Relaxed crystal structures

Ni3Te4 (R-3m), relaxed in r2SCAN+rVV10:
{"group": "R-3m", "cell": {"a": 3.826, "c": 34.629}, "sites": [["Ni", "3a", 0, 0, 0], ["Ni", "6c", 0, 0, 0.1511], ["Te", "6c", 0, 0, 0.2958], ["Te", "6c", 0, 0, 0.4513]]}

Zr3Te4 (R3m), relaxed in r2SCAN+rVV10:
{"group": "R3m", "cell": {"a": 3.835, "c": 44.476}, "sites": [["Zr", "3a", 0, 0, 0], ["Zr", "3a", 0, 0, 0.088], ["Zr", "3a", 0, 0, 0.9118], ["Te", "3a", 0, 0, 0.3762], ["Te", "3a", 0, 0, 0.2905], ["Te", "3a", 0, 0, 0.4624], ["Te", "3a", 0, 0, 0.2043]]}

Y3Te4 (R-3m), relaxed in r2SCAN+rVV10:
{"group": "R-3m", "cell": {"a": 4.338, "c": 42.219}, "sites": [["Y", "3a", 0, 0, 0], ["Y", "6c", 0, 0, 0.4229], ["Te", "6c", 0, 0, 0.2904], ["Te", "6c", 0, 0, 0.1275]]}

Ir3Te4 (R-3m), relaxed in rev-vdW-DF2:
{"group": "R-3m", "cell": {"a": 3.997, "c": 35.587}, "sites": [["Ir", "3a", 0, 0, 0], ["Ir", "6c", 0, 0, 0.1522], ["Te", "6c", 0, 0, 0.2953], ["Te", "6c", 0, 0, 0.4457]]}

Pt3Te4 (R3m), relaxed in r2SCAN+rVV10:
{"group": "R3m", "cell": {"a": 3.971, "c": 37.812}, "sites": [["Pt", "3a", 0, 0, 0], ["Pt", "3a", 0, 0, 0.1398], ["Pt", "3a", 0, 0, 0.5121], ["Te", "3a", 0, 0, 0.37], ["Te", "3a", 0, 0, 0.6294], ["Te", "3a", 0, 0, 0.7739], ["Te", "3a", 0, 0, 0.8784]]}
